Relaxed point defects in Sr2ZrTiN4 (P4/nmm)

Each is one defect in a periodic cell, named by the atoms that it adds and removes. Nearby atoms may have rearranged, and its site needn't be the most stable one. Unless it was free, the lattice is the bulk crystal's, which may come from another functional.

One interstitial Zr atom (N64Sr32Ti16Zr17, charge +4), relaxed in r2SCAN:
129
Lattice="7.9133 7.9133 0 -7.9133 7.9133 0 0 0 16.0807" pbc="T T T"
N -0.949 8.903 0.038
N 6.881 8.902 0.036
N 0.986 2.926 0.094
N 2.966 4.856 0.103
N -4.947 5.036 0.105
N -6.927 6.967 0.095
N -2.967 6.967 0.096
N 2.966 8.903 0.054
N -2.967 10.839 0.096
Ti -1.055 3.008 0.599
Ti -0.925 6.884 0.6
Ti 2.966 6.891 0.642
Ti 6.858 6.884 0.599
Ti -0.925 10.921 0.6
Ti 2.966 10.914 0.641
Ti -4.947 7.02 0.695
Ti -4.947 10.786 0.694
Sr 0.479 0.989 2.334
Sr -2.459 8.903 2.339
N -1.083 3.009 2.435
N -0.897 6.881 2.435
N 6.83 6.882 2.435
N -0.897 10.925 2.436
N 2.966 6.907 2.471
Sr 1.075 8.903 2.538
Sr 4.853 8.903 2.537
N 2.966 10.899 2.47
Sr -2.954 4.932 2.558
Sr 0.976 4.957 2.558
Sr 4.957 4.96 2.557
N -4.947 7.165 2.623
N -4.948 10.641 2.622
Sr 0.977 12.848 2.557
Zr -4.951 8.904 3.814
Sr -1.016 2.998 4.977
Sr -0.967 6.896 4.976
Sr 2.967 7.056 5.013
N -6.63 8.905 5.013
N -3.276 8.903 5.013
Sr 2.967 10.747 5.012
Sr -0.968 10.906 4.978
Sr -1.014 14.81 4.978
N -2.926 4.813 5.204
N 0.943 5.079 5.205
N 4.991 5.08 5.204
N 0.92 8.901 5.163
N 5.012 8.903 5.163
N 0.942 12.726 5.204
Sr 2.97 3.531 5.294
Sr -4.946 6.363 5.293
Zr -6.82 8.902 7.129
Zr -3.072 8.903 7.128
Zr -2.916 4.845 7.242
Zr 0.938 5.046 7.242
Zr 4.998 5.047 7.242
Zr 0.928 8.902 7.196
Zr 5.004 8.903 7.196
Zr 0.937 12.76 7.242
N -3.025 6.894 7.848
N -3.025 10.911 7.849
N -0.868 0.989 7.892
N 1.047 2.997 7.852
N 2.967 5.031 7.918
N -6.866 6.895 7.853
N -1.112 8.903 7.897
N 2.966 8.902 7.855
N 2.967 12.774 7.917
N -0.989 4.945 8.142
N -4.945 8.903 8.139
N -0.989 12.861 8.141
N 0.931 6.985 8.152
N 5.002 6.986 8.154
N 0.931 10.82 8.151
N 5.002 10.819 8.153
Zr 2.969 3.028 8.82
Zr -4.944 6.864 8.82
Zr -0.908 2.928 8.855
Zr -1.072 6.962 8.856
Zr 2.966 6.979 8.852
Zr -1.072 10.844 8.856
Zr 2.966 10.825 8.852
Zr -0.908 14.876 8.856
N 2.966 3.044 10.828
N -4.946 6.847 10.828
N -0.908 2.919 10.867
N 2.966 6.948 10.865
N -1.074 6.971 10.868
N -1.071 10.833 10.868
N 2.965 10.855 10.865
N -0.908 14.885 10.868
Sr -2.96 4.911 11.065
Sr 0.978 4.98 11.065
Sr 4.956 4.978 11.065
Sr -6.883 8.903 11.088
Sr -3.011 8.903 11.086
Sr 0.974 8.9 11.06
Sr 4.958 8.903 11.061
Sr 0.978 12.825 11.065
Sr -0.999 2.972 13.455
Sr 2.967 2.974 13.451
Sr -4.946 6.919 13.451
Sr -0.98 6.92 13.456
Sr 2.967 6.934 13.464
Sr 6.913 6.92 13.456
Sr -0.981 10.887 13.456
Sr 2.967 10.873 13.464
N 0.963 0.99 13.61
N 1.025 4.901 13.617
N -3.005 4.993 13.619
N -2.942 8.903 13.61
N 0.995 8.904 13.606
N 4.938 8.903 13.607
N -3.005 12.814 13.617
N 1.025 12.906 13.618
Ti 0.964 0.99 15.414
Ti 1.012 4.906 15.431
Ti -2.993 4.987 15.433
Ti -2.944 8.903 15.413
Ti 1.013 8.903 15.419
Ti 4.919 8.903 15.42
Ti -2.992 12.819 15.432
Ti 1.012 12.9 15.432
N -3.001 3.003 16.031
N -0.99 4.946 16.029
N 1.02 6.89 16.031
N 4.912 6.89 16.031
N -4.946 8.903 15.993
N 1.021 10.916 16.031
N -0.99 12.86 16.029

One interstitial Ti atom (N64Sr32Ti17Zr16, charge +4), loosely relaxed in r2SCAN:
129
Lattice="7.9133 7.9133 0 -7.9133 7.9133 0 0 0 16.0807" pbc="T T T"
N 0.991 2.919 0.13
N -6.922 6.973 0.13
N -2.968 6.972 0.129
N -0.943 8.903 0.051
N 2.967 8.903 0.067
N 6.88 8.902 0.052
N -2.968 10.833 0.129
N 2.968 4.844 0.152
N -4.945 5.047 0.154
Ti -1.049 3 0.627
Ti -0.928 6.892 0.627
Ti 6.864 6.892 0.627
Ti -0.928 10.913 0.627
Ti 2.968 6.889 0.662
Ti -4.945 7.045 0.73
Ti -4.945 10.759 0.73
Ti 2.967 10.915 0.662
Sr 0.538 0.99 2.38
Sr -2.515 8.903 2.378
N -1.078 3.012 2.462
N -0.9 6.88 2.462
N 2.967 6.907 2.488
N 6.837 6.879 2.462
N -0.899 10.926 2.462
N 2.968 10.897 2.489
Sr -2.945 4.927 2.572
Sr 0.965 4.965 2.571
Sr 1.064 8.902 2.552
Sr 4.871 8.901 2.552
Sr 0.968 12.84 2.571
Sr -2.945 12.878 2.571
N -4.944 7.289 2.667
N -4.945 10.513 2.668
Ti -4.943 8.901 3.834
Sr -1.025 3.012 4.995
Sr -0.954 6.879 4.996
Sr 2.967 7.043 5.021
N -6.508 8.901 4.975
N -3.379 8.901 4.977
Sr 2.966 10.761 5.022
Sr -0.954 10.924 4.996
Sr -1.026 14.794 4.996
N -2.925 4.821 5.208
N 0.945 5.069 5.208
N 4.989 5.068 5.209
N 0.924 8.902 5.167
N 5.009 8.903 5.167
N 0.944 12.735 5.208
Sr 2.966 3.48 5.259
Sr -4.947 6.41 5.26
Zr -6.8 8.902 7.106
Zr -3.091 8.901 7.109
Zr -2.925 4.851 7.245
Zr 0.946 5.039 7.245
Zr 4.988 5.039 7.246
Zr 0.933 8.902 7.199
Zr 5.003 8.902 7.199
Zr 0.946 12.764 7.245
N 1.05 2.988 7.847
N -6.863 6.902 7.847
N -3.029 6.901 7.847
N -3.029 10.901 7.847
N -0.859 0.988 7.862
N 2.967 5.027 7.949
N -1.118 8.902 7.861
N 2.968 8.901 7.874
N 2.967 12.776 7.949
N -0.99 4.945 8.134
N -4.947 8.902 8.14
N -0.99 12.859 8.134
N 0.934 6.984 8.152
N 5.001 6.984 8.153
N 0.934 10.82 8.152
N 5.001 10.819 8.152
Zr 2.967 3.023 8.828
Zr -4.946 6.867 8.827
Zr -1.071 6.964 8.85
Zr -1.07 10.84 8.85
Zr -0.908 2.926 8.851
Zr 2.967 6.979 8.868
Zr 2.967 10.824 8.868
Zr -0.908 14.877 8.852
N 2.969 3.032 10.839
N -4.948 6.858 10.838
N -0.911 2.924 10.866
N -1.068 6.964 10.865
N 2.965 6.952 10.883
N -1.071 10.839 10.865
N 2.969 10.849 10.883
N -0.907 14.877 10.867
Sr -2.966 4.917 11.078
Sr 0.987 4.972 11.077
Sr 4.947 4.977 11.078
Sr -6.891 8.904 11.096
Sr -3.001 8.899 11.097
Sr 0.969 8.904 11.073
Sr 4.966 8.898 11.075
Sr 0.988 12.825 11.078
Sr -1.002 2.968 13.473
Sr 2.967 2.972 13.472
Sr -4.944 6.92 13.472
Sr -0.977 6.924 13.472
Sr 2.969 6.931 13.485
Sr 6.909 6.924 13.473
Sr -0.975 10.882 13.472
Sr 2.967 10.875 13.485
N 0.952 0.989 13.624
N 1.025 4.896 13.644
N -3.003 4.996 13.643
N -2.93 8.904 13.625
N 0.999 8.903 13.619
N 4.936 8.903 13.622
N -3.003 12.808 13.643
N 1.025 12.911 13.644
Ti 0.958 0.99 15.431
Ti -2.935 8.903 15.432
Ti 1.017 8.903 15.434
Ti 4.919 8.903 15.436
Ti 1.014 4.905 15.459
Ti -2.991 4.988 15.459
Ti -2.991 12.818 15.458
Ti 1.014 12.901 15.46
N -4.945 8.903 15.982
N -3 3.004 16.053
N -0.989 4.946 16.058
N 1.022 6.887 16.051
N 4.914 6.887 16.053
N 1.022 10.918 16.051
N -0.988 12.859 16.057

N in place of one Sr atom (N65Sr31Ti16Zr16, charge +1), loosely relaxed in r2SCAN:
128
Lattice="7.9133 7.9133 0 -7.9133 7.9133 0 0 0 16.0807" pbc="T T T"
N 0.989 2.994 0.026
N -4.92 8.903 0.02
N 6.897 8.904 0.02
N 0.99 14.811 0.024
Ti -0.988 6.926 0.635
Ti 2.965 6.925 0.633
Ti -0.988 10.879 0.633
Ti 2.965 10.881 0.634
Ti -0.986 2.965 0.663
Ti 2.964 2.964 0.663
Ti -4.949 6.929 0.662
Ti 6.927 6.928 0.66
N -1.125 3.101 2.477
Sr 0.991 4.87 2.535
Sr 4.942 4.947 2.482
Sr -2.969 4.951 2.482
N -4.816 6.795 2.477
N -0.98 6.927 2.461
N 2.96 6.929 2.459
Sr -3.035 8.9 2.532
Sr 0.99 8.908 2.52
Sr 5.013 8.899 2.534
N -0.985 10.879 2.459
N 2.966 10.877 2.46
N -4.812 11.01 2.478
Sr 0.992 12.927 2.534
N -1.119 14.704 2.475
N -6.909 8.902 3.766
Sr -1.128 3.113 4.926
Sr 3.112 3.113 4.923
Sr -4.795 6.784 4.922
Sr 6.776 6.785 4.923
N -6.923 8.898 4.932
Sr -0.959 10.862 4.949
Sr -0.972 6.943 4.954
Sr 2.95 6.952 4.951
Sr 2.935 10.852 4.951
N 0.984 8.897 5.142
N -2.97 4.94 5.203
N 0.992 4.868 5.179
N -3.037 8.907 5.174
N 5.019 8.909 5.174
N -2.965 12.858 5.203
N 0.991 12.948 5.179
Zr -2.965 4.945 7.239
Zr 0.99 4.924 7.201
Zr 4.948 4.948 7.239
Zr -2.982 8.902 7.196
Zr 0.989 8.903 7.165
Zr 4.956 8.901 7.196
Zr 0.989 12.882 7.201
Zr -6.924 8.901 7.255
N -0.954 0.989 8.003
N 0.989 2.924 8.036
N -0.981 4.935 8.043
N 2.962 4.935 8.04
N -4.952 4.955 8.041
N -2.972 6.931 8.047
N 0.989 6.916 7.977
N 4.951 6.932 8.049
N -6.924 6.966 8.039
N -4.982 8.902 8.009
N -0.994 8.903 7.974
N 2.97 8.902 7.975
N -2.972 10.874 8.046
N 0.989 10.888 7.978
N 4.951 10.872 8.047
N -0.981 12.869 8.044
Zr -0.977 6.932 8.849
Zr 2.956 6.932 8.849
Zr 2.956 10.872 8.85
Zr -0.997 2.968 8.88
Zr -4.938 6.921 8.881
Zr 6.916 6.922 8.881
Zr -4.938 10.882 8.88
Zr -0.977 10.872 8.852
N -0.981 2.954 10.892
N -4.946 6.93 10.891
N -0.976 6.931 10.866
N 2.955 6.934 10.866
N 6.93 6.934 10.892
N -4.948 10.87 10.891
N -0.978 10.87 10.868
N 2.954 10.869 10.866
Sr -2.967 4.941 11.094
Sr 4.943 4.946 11.094
Sr 0.991 4.95 11.094
Sr -2.957 8.9 11.098
Sr 0.987 8.902 11.099
Sr 4.936 8.903 11.094
Sr 0.99 12.853 11.094
Sr -6.921 8.898 11.175
Sr -0.982 2.959 13.537
Sr 2.959 2.959 13.535
Sr -4.955 6.935 13.535
Sr -0.99 6.924 13.504
Sr 2.969 6.921 13.503
Sr 6.933 6.934 13.537
Sr -0.989 10.881 13.504
Sr 2.97 10.884 13.503
N -2.969 4.948 13.598
N 0.988 4.943 13.599
N 4.946 4.945 13.598
N -2.97 8.904 13.6
N 0.99 8.903 13.599
N 4.947 8.903 13.598
N 0.989 12.863 13.599
N 0.988 0.992 13.698
Ti -2.968 4.946 15.422
Ti 0.989 4.948 15.426
Ti 4.946 4.946 15.422
Ti -2.965 8.903 15.427
Ti 0.989 8.903 15.424
Ti 4.943 8.903 15.425
Ti 0.989 12.858 15.425
Ti 0.988 0.99 15.545
N -2.968 2.969 16.068
N -4.945 4.946 16.063
N -0.991 4.948 16.063
N 2.968 4.947 16.063
N -2.967 6.923 16.067
N 0.988 6.927 16.069
N 4.945 6.923 16.067
N -0.987 8.903 16.066
N 2.965 8.903 16.066
N -2.967 10.882 16.067
N 0.989 10.879 16.067
N -0.99 12.858 16.063

N in place of one Sr atom (N65Sr31Ti16Zr16, charge -1), loosely relaxed in r2SCAN:
128
Lattice="7.9133 7.9133 0 -7.9133 7.9133 0 0 0 16.0807" pbc="T T T"
N -1.003 4.941 0.036
N 2.957 4.937 0.014
N -2.973 6.909 0.038
N 0.975 6.917 0.013
N -0.999 8.888 0.004
N 6.897 8.887 0.047
N -2.979 10.87 0.018
N 4.929 10.864 0.012
N 2.952 12.839 0.003
N 0.975 14.807 0.049
N 0.979 2.967 0.064
N -4.947 8.89 0.065
Ti 2.958 6.915 0.642
Ti -1.001 10.869 0.642
Ti 2.956 10.867 0.641
Ti -1.01 14.815 0.646
Ti -1.008 2.959 0.659
Ti 2.96 2.96 0.672
Ti -4.955 6.901 0.659
Ti -1.001 6.913 0.667
N -1.016 2.958 2.487
N 2.961 2.964 2.496
N -4.958 6.89 2.486
N -0.994 6.922 2.489
N 2.963 6.925 2.467
N -0.992 10.871 2.467
N 2.953 10.862 2.467
N -1.019 14.802 2.474
Sr 0.966 0.966 2.581
Sr -2.977 4.934 2.576
Sr 0.975 4.929 2.575
Sr 4.929 4.928 2.572
Sr -2.992 8.887 2.574
Sr 0.98 8.892 2.58
Sr 4.945 8.892 2.57
Sr 0.978 12.849 2.57
Sr -1.003 2.945 5.01
Sr 2.945 2.949 5.01
Sr -4.962 6.899 5.01
Sr -1.008 6.91 4.997
Sr 2.956 6.918 4.986
Sr 6.906 6.908 4.996
Sr -1.002 10.872 4.989
Sr 2.954 10.868 4.988
N -2.99 4.914 5.185
N 4.937 4.943 5.17
N 0.969 4.952 5.153
N -6.961 8.856 5.159
N -2.973 8.884 5.152
N 0.985 8.9 5.192
N 4.922 8.891 5.188
N 0.971 12.834 5.188
Zr -2.987 4.925 7.211
Zr 0.968 4.938 7.174
Zr 4.931 4.933 7.193
Zr -6.968 8.856 7.186
Zr -2.982 8.88 7.172
Zr 0.98 8.895 7.217
Zr 4.928 8.885 7.217
Zr 0.969 12.836 7.217
N 0.977 2.944 7.917
N -4.972 8.891 7.934
N -0.998 4.932 8.012
N 2.946 4.903 8
N -2.986 6.913 8.016
N 0.974 6.91 8.029
N 4.923 6.901 8.043
N -1.01 8.887 8.005
N 6.893 8.88 8.035
N -3.013 10.859 7.991
N -1.016 12.833 8.035
N 2.95 12.842 8.038
N 0.967 14.799 8.042
N 2.95 8.88 8.063
N 0.962 10.86 8.085
N 4.938 10.864 8.061
Zr 2.916 2.92 8.793
Zr -1.008 6.911 8.835
Zr -0.983 2.954 8.877
Zr -4.961 6.921 8.874
Zr 2.947 6.886 8.867
Zr -1.033 10.857 8.864
Zr 2.953 10.865 8.881
Zr -1.005 14.82 8.894
N -1.146 3.135 10.862
N 2.495 3.389 10.943
N -4.787 6.769 10.859
N -0.972 6.949 10.867
N 2.93 6.882 10.891
N -4.476 10.479 10.944
N -1.031 10.845 10.889
N 2.937 10.841 10.905
N -1.17 14.649 10.886
Sr -3.025 4.896 11.092
Sr 0.768 5.092 11.112
Sr -2.831 8.683 11.112
Sr 1.005 8.92 11.078
Sr 4.987 8.892 11.057
Sr -2.906 12.911 11.1
Sr 0.989 12.891 11.057
Sr -0.893 2.877 13.392
Sr -5.036 7.005 13.395
Sr 7.014 7.013 13.408
Sr 2.885 2.899 13.477
Sr 2.963 6.886 13.49
Sr -1.035 10.875 13.492
Sr 2.969 10.881 13.502
N -2.968 4.938 13.627
N 4.905 4.909 13.603
N 0.937 4.951 13.643
Sr -1.02 6.901 13.568
N -2.976 8.85 13.641
N 0.968 8.884 13.605
N 4.963 8.893 13.595
N 0.977 12.871 13.596
N -6.915 8.906 13.728
Ti -2.981 4.931 15.439
Ti 4.929 4.93 15.423
Ti 0.979 8.893 15.429
Ti 4.947 8.89 15.423
Ti 0.975 12.857 15.424
Ti 0.979 0.979 15.506
Ti 0.969 4.933 15.458
Ti -2.986 8.882 15.458
N 4.927 6.91 16.073
N 2.958 8.891 16.057
N 0.977 10.869 16.066
N -1.004 12.839 16.069

N in place of one Sr atom (N65Sr31Ti16Zr16, charge -3), loosely relaxed in r2SCAN:
128
Lattice="7.9133 7.9133 0 -7.9133 7.9133 0 0 0 16.0807" pbc="T T T"
N -1.009 4.934 0.048
N 2.949 4.935 0.028
N 0.97 6.909 0.018
N 4.921 6.907 0.012
N -1.004 8.882 0.02
N -2.979 10.862 0.027
N 4.921 10.86 0.026
N -1.008 12.836 0.008
N 2.947 12.833 0.02
N 0.968 2.959 0.072
N -2.977 6.902 0.051
N -4.952 8.88 0.068
N 6.889 8.882 0.062
N 0.969 14.802 0.065
Ti 2.95 6.908 0.648
Ti -1.007 10.864 0.646
Ti 2.949 10.863 0.647
Ti -1.01 2.953 0.662
Ti 2.954 2.953 0.656
Ti -4.959 6.9 0.66
Ti -1.004 6.907 0.668
Ti 6.9 6.9 0.652
N -1.016 2.953 2.498
N -4.958 6.894 2.496
N -0.997 6.911 2.498
N 2.95 6.918 2.481
N 6.895 6.895 2.487
N -4.952 10.87 2.494
N -0.998 10.867 2.48
N 2.943 10.858 2.48
Sr -2.981 4.929 2.576
Sr 0.978 4.916 2.572
Sr 4.926 4.929 2.567
Sr -6.938 8.886 2.585
Sr -2.992 8.886 2.572
Sr 0.97 8.886 2.573
Sr 4.94 8.888 2.566
Sr 0.974 12.854 2.567
Sr -0.997 2.949 5.021
Sr 2.949 2.951 5.028
Sr -4.965 6.91 5.019
Sr -1.007 6.91 5.008
Sr 2.961 6.906 5.002
Sr 6.91 6.914 5.009
Sr -1.009 10.867 5.003
Sr 2.955 10.873 5.002
N -2.982 4.93 5.177
N 0.975 4.935 5.166
N 4.934 4.936 5.162
N -6.945 8.88 5.188
N -2.983 8.882 5.165
N 0.975 8.888 5.171
N 4.933 8.891 5.168
N 0.968 12.849 5.169
Zr 0.97 0.971 7.229
Zr -2.983 4.931 7.208
Zr 0.982 4.921 7.198
Zr 4.927 4.93 7.194
Zr -2.991 8.89 7.197
Zr 0.97 8.887 7.199
Zr 4.936 8.886 7.199
Zr 0.969 12.852 7.201
N 0.984 2.955 8.004
N -0.999 4.927 8.009
N 2.958 4.916 8.003
N -2.986 6.91 8.029
N 0.975 6.908 8.026
N 4.927 6.911 8.021
N -4.958 8.894 7.996
N -1.006 8.886 8.022
N 2.948 8.889 8.003
N 6.894 8.885 8.028
N -2.997 10.868 7.986
N 0.969 10.865 8.015
N 4.931 10.865 8.023
N -1.008 12.843 8.013
N 2.949 12.845 8.007
N 0.969 14.808 8.042
Zr -1.006 6.904 8.847
Zr -0.997 2.947 8.889
Zr -4.967 6.914 8.891
Zr 2.953 6.913 8.857
Zr 6.903 6.906 8.894
Zr -4.966 10.856 8.916
Zr -1.006 10.867 8.858
Zr 2.951 10.868 8.852
N -1.211 3.096 10.861
N -4.818 6.704 10.863
N -0.981 6.927 10.867
N 2.933 7.038 10.867
N -4.281 10.56 10.943
N -0.869 10.842 10.866
N 2.937 10.847 10.874
N -1.185 14.64 10.872
N 2.616 3.598 10.952
Sr -3.016 4.896 11.093
Sr 4.873 4.901 11.085
Sr 0.835 5.052 11.083
Sr -2.845 8.752 11.083
Sr 1 8.914 11.075
Sr 4.955 8.877 11.058
Sr 0.957 12.866 11.055
Sr -5.046 10.776 13.314
Sr -0.893 2.865 13.363
Sr -5.049 7.016 13.366
Sr 6.972 6.977 13.383
Sr -1.02 6.889 13.53
Sr 2.957 6.875 13.46
Sr -1.048 10.877 13.454
Sr 2.964 10.882 13.486
N -2.98 4.932 13.633
N 0.918 4.949 13.641
N 4.92 4.926 13.618
N -2.963 8.826 13.64
N 0.967 8.882 13.613
N 4.953 8.889 13.606
N 0.97 12.866 13.605
N 0.966 0.965 13.726
Ti -2.986 4.925 15.445
Ti 4.922 4.924 15.43
Ti 0.972 8.887 15.435
Ti 4.938 8.885 15.435
Ti 0.969 12.851 15.433
Ti 0.963 4.923 15.454
Ti -6.943 8.882 15.504
Ti -2.989 8.875 15.454
N 2.95 8.886 16.074
N 0.972 10.865 16.077

N in place of one Sr atom (N65Sr31Ti16Zr16, charge +2, atomic moments summing to 0.7 μB), loosely relaxed in r2SCAN:
128
Lattice="7.9133 7.9133 0 -7.9133 7.9133 0 0 0 16.0807" pbc="T T T"
N 2.924 8.876 0.02
N -3.041 10.823 -0.001
N 4.909 10.845 0.004
N 0.947 10.858 0.017
Ti -1.024 2.923 0.589
Ti 2.904 2.913 0.574
Ti -4.977 6.896 0.593
Ti -1.017 6.901 0.631
Ti 2.92 6.891 0.641
Ti 6.862 6.881 0.642
Ti -1.03 10.858 0.643
Ti 2.928 10.858 0.664
N -0.98 2.92 2.411
N 2.892 2.905 2.398
N -4.99 6.939 2.414
N -1.012 6.903 2.451
N 2.944 6.888 2.462
N 6.892 6.898 2.452
N -1.03 10.884 2.463
N 2.944 10.865 2.486
Sr 0.977 0.984 2.599
Sr -2.977 4.935 2.566
Sr 0.974 4.942 2.578
Sr 4.925 4.938 2.616
Sr -2.966 8.902 2.571
Sr 0.973 8.895 2.597
Sr 4.919 8.893 2.611
Sr 0.991 12.842 2.607
Sr -0.963 2.966 4.999
Sr 2.991 3.007 5.002
Sr -4.914 6.938 4.995
Sr -0.997 6.927 4.997
Sr 2.97 6.934 5.017
Sr 6.963 6.972 4.992
Sr -0.984 10.909 5.015
Sr 2.961 10.876 5.046
N -2.948 4.93 5.159
N 1.016 4.969 5.184
N -6.857 8.948 5.196
N 0.981 8.903 5.196
N 4.978 8.873 5.238
N -2.941 8.963 5.17
N 0.974 12.909 5.224
N 5.041 5.062 5.298
Zr -2.939 4.949 7.182
Zr 1.025 4.988 7.211
Zr 0.99 8.913 7.22
Zr -6.844 8.972 7.222
Zr -2.909 8.968 7.195
Zr 1.009 12.919 7.248
Zr 5.045 5.066 7.33
Zr 4.995 8.887 7.267
N -2.944 6.952 7.943
N -0.908 1 8.034
N -2.933 2.958 8.028
N -4.919 4.978 8.028
N -0.97 4.956 8.009
N 3.039 5.029 8.02
N 2.989 8.909 7.999
N -4.86 8.963 8.037
N 1.007 10.919 7.998
N -2.888 10.98 8.026
N 1.046 3.031 8.054
N 1.002 6.95 8.093
N -6.861 6.998 8.067
N -0.968 8.944 8.106
N -0.891 13.015 8.319
N 5.08 7.013 8.438
Zr -4.87 6.97 8.849
Zr 2.983 10.893 8.829
Zr -0.954 2.994 8.884
Zr 3.023 3.027 8.872
Zr -0.983 6.941 8.86
Zr 2.99 6.97 8.934
Zr -0.937 10.943 8.914
Zr -0.779 15.018 9.054
N -1.161 3.138 10.873
N 3.171 3.176 10.87
N -4.682 6.783 10.872
N -0.987 6.953 10.88
N 2.949 6.975 10.949
N -0.933 10.946 10.931
N 2.948 10.874 10.863
Sr -2.935 4.95 11.045
Sr 0.967 4.917 11.038
Sr 4.867 4.898 11.033
Sr -2.959 8.922 11.042
Sr 0.957 8.886 11.081
Sr 4.847 9.04 11.088
Sr 1.143 12.795 11.099
N -0.33 15.44 11.322
N -7.234 7.843 12.099
N -7.276 8.528 13.237
Sr -1.064 2.963 13.404
Sr 2.963 2.97 13.385
Sr -4.941 6.885 13.385
Sr -1.019 6.907 13.466
Sr 2.885 6.913 13.498
Sr -1.004 10.852 13.493
Sr 2.93 10.86 13.517
N -3.006 4.907 13.611
N 0.942 4.924 13.562
N 4.872 4.894 13.607
N -2.996 8.881 13.57
N 0.953 8.89 13.619
N 4.857 8.874 13.613
N 0.955 12.793 13.605
Sr 6.667 6.783 13.686
Ti -7.016 8.785 15.319
Ti -3 4.918 15.426
Ti 0.934 4.896 15.379
Ti 4.859 4.876 15.442
Ti -3.015 8.867 15.387
Ti 0.942 8.876 15.437
Ti 4.873 8.88 15.434
Ti 0.952 12.815 15.421
N 0.92 2.848 15.844
N -5.061 8.841 15.889
N 4.893 6.874 16.05
N 6.894 8.834 16
N -1.053 12.824 16.038
N 0.915 14.828 15.994
N -1.021 4.905 16.066
N 2.891 4.885 16.073
N -3.013 6.901 16.067
N 0.95 6.886 16.051
N -1.04 8.879 16.061
N 2.92 12.833 16.073

N in place of one Sr atom (N65Sr31Ti16Zr16, charge -2, atomic moments summing to 0.6 μB), loosely relaxed in r2SCAN:
128
Lattice="7.9133 7.9133 0 -7.9133 7.9133 0 0 0 16.0807" pbc="T T T"
N -1.008 4.936 0.045
N 2.952 4.935 0.02
N -2.977 6.905 0.049
N 0.971 6.911 0.015
N 4.924 6.908 0.007
N -1.003 8.885 0.011
N -2.979 10.866 0.023
N 4.924 10.861 0.021
N -1.006 12.838 0
N 2.948 12.836 0.014
N 0.971 2.961 0.071
N -4.951 8.883 0.069
N 6.893 8.884 0.057
N 0.971 14.806 0.06
Ti 2.952 6.909 0.645
Ti 6.902 6.901 0.65
Ti -1.006 10.866 0.644
Ti 2.951 10.864 0.644
Ti -1.01 2.953 0.661
Ti 2.955 2.955 0.659
Ti -4.96 6.901 0.661
Ti -1.004 6.909 0.665
N -1.016 2.952 2.492
N 2.963 2.964 2.489
N -4.957 6.893 2.492
N -0.999 6.913 2.49
N 2.951 6.919 2.473
N 6.897 6.896 2.48
N -0.998 10.868 2.472
N 2.943 10.856 2.472
Sr -2.984 4.924 2.578
Sr 0.973 4.919 2.574
Sr 4.93 4.932 2.569
Sr -6.937 8.885 2.583
Sr -2.994 8.887 2.574
Sr 0.969 8.887 2.577
Sr 4.938 8.887 2.568
Sr 0.975 12.85 2.568
Sr 2.942 2.941 5.02
Sr -1.004 2.954 5.021
Sr -4.969 6.91 5.02
Sr -0.999 6.914 5.004
Sr 2.961 6.911 4.997
Sr 6.903 6.903 5.008
Sr -1.005 10.868 4.996
Sr 2.964 10.877 4.994
N 0.953 0.957 5.181
N -2.981 4.937 5.177
N 0.977 4.938 5.165
N 4.926 4.927 5.163
N -2.98 8.884 5.163
N 0.986 8.898 5.176
N 4.934 8.889 5.173
N 0.972 12.844 5.172
Zr 0.96 0.959 7.221
Zr -2.984 4.928 7.207
Zr 0.976 4.924 7.194
Zr 4.927 4.931 7.193
Zr -2.991 8.887 7.193
Zr 0.975 8.89 7.204
Zr 4.934 8.884 7.204
Zr 0.97 12.847 7.204
N 0.979 2.95 7.981
N -0.999 4.927 8.014
N 2.954 4.91 8.005
N -2.987 6.911 8.024
N 0.975 6.909 8.023
N 4.926 6.905 8.026
N -4.964 8.89 7.98
N -1.007 8.888 8.011
N 2.95 8.886 8.023
N 6.891 8.88 8.032
N -3.003 10.867 7.996
N 0.97 10.864 8.036
N 4.934 10.864 8.026
N -1.011 12.84 8.012
N 2.951 12.845 8.013
N 0.967 14.802 8.042
Zr -1.006 6.908 8.84
Zr -0.995 2.943 8.886
Zr -4.969 6.916 8.888
Zr 2.95 6.903 8.86
Zr 6.907 6.906 8.894
Zr -4.978 10.845 8.869
Zr -1.013 10.864 8.857
Zr 2.953 10.866 8.858
N -1.179 3.104 10.863
N 2.591 3.545 10.949
N -4.806 6.73 10.864
N -0.974 6.942 10.866
N 2.937 6.985 10.876
N -4.332 10.541 10.948
N -0.926 10.847 10.873
N 2.931 10.843 10.882
N -1.177 14.647 10.879
Sr -3.02 4.888 11.097
Sr 4.936 4.948 11.09
Sr 0.788 5.067 11.093
Sr -2.845 8.705 11.094
Sr 1 8.917 11.073
Sr 4.964 8.889 11.057
Sr 0.971 12.874 11.054
Sr -0.906 2.867 13.374
Sr 2.883 2.883 13.389
Sr -5.046 7.007 13.375
Sr 6.991 6.992 13.39
Sr -1.021 6.892 13.542
Sr 2.957 6.884 13.474
Sr -1.034 10.873 13.469
Sr 2.968 10.882 13.492
N -2.979 4.935 13.636
N 0.922 4.946 13.643
N 4.916 4.92 13.613
N -2.97 8.835 13.643
N 0.969 8.884 13.611
N 4.956 8.888 13.606
N 0.973 12.869 13.605
N 0.979 0.979 13.721
Ti -2.985 4.927 15.444
Ti 4.926 4.928 15.427
Ti 0.974 8.889 15.431
Ti 4.941 8.886 15.432
Ti 0.972 12.853 15.431
Ti 0.975 0.974 15.498
Ti 0.964 4.926 15.457
Ti -2.988 8.877 15.457
N 2.953 8.887 16.068
N 0.973 10.867 16.074
